Relaxed crystal structures

Ag3PbF6 (Cmmm), relaxed in r2SCAN:
{"group": "Cmmm", "cell": {"a": 7.538, "b": 11.621, "c": 3.903}, "sites": [["Ag", "2a", 0, 0, 0], ["Ag", "4f", 0.25, 0.25, 0.5], ["Pb", "2b", 0.5, 0, 0], ["F", "4j", 0, 0.3675, 0.5], ["F", "8p", 0.2057, 0.1218, 0]]}

Ag3PbF6 (R-3), relaxed in r2SCAN:
{"group": "R-3", "cell": {"a": 6.021, "c": 32.452}, "sites": [["Pb", "3a", 0, 0, 0], ["Pb", "3b", 0, 0, 0.5], ["Ag", "6c", 0, 0, 0.2538], ["Ag", "6c", 0, 0, 0.1083], ["Ag", "6c", 0, 0, 0.3949], ["F", "18f", 0.3088, 0.2729, 0.0395], ["F", "18f", 0.3119, 0.2798, 0.5497]]}

AgCoF6 (P-1), relaxed in r2SCAN:
{"group": "P-1", "cell": {"a": 4.927, "b": 5.038, "c": 5.382, "alpha": 64.23, "beta": 89.35, "gamma": 63.64}, "sites": [["Ag", "1a", 0, 0, 0], ["Co", "1f", 0.5, 0, 0.5], ["F", "2i", 0.1191, 0.1311, 0.2581], ["F", "2i", 0.2501, 0.1559, 0.7482], ["F", "2i", 0.4459, 0.41, 0.2885]]}

AgCoF6 (P-1), relaxed in r2SCAN:
{"group": "P-1", "cell": {"a": 4.821, "b": 5.014, "c": 5.313, "alpha": 64.65, "beta": 89.01, "gamma": 60.04}, "sites": [["Ag", "1a", 0, 0, 0], ["Co", "1f", 0.5, 0, 0.5], ["F", "2i", 0.1218, 0.1513, 0.2761], ["F", "2i", 0.2724, 0.1631, 0.7311], ["F", "2i", 0.4521, 0.4086, 0.284]]}

MgWF6 (R-3), relaxed in r2SCAN:
{"group": "R-3", "cell": {"a": 5.153, "c": 13.938}, "sites": [["Mg", "3a", 0, 0, 0], ["W", "3b", 0, 0, 0.5], ["F", "18f", 0.003, 0.3911, 0.2512]]}

MgSnF6 (R-3), no spin, relaxed in r2SCAN:
{"group": "R-3", "cell": {"a": 5.192, "c": 13.718}, "sites": [["Mg", "3a", 0, 0, 0], ["Sn", "3b", 0, 0, 0.5], ["F", "18f", -0.0004, 0.3876, 0.2497]]}
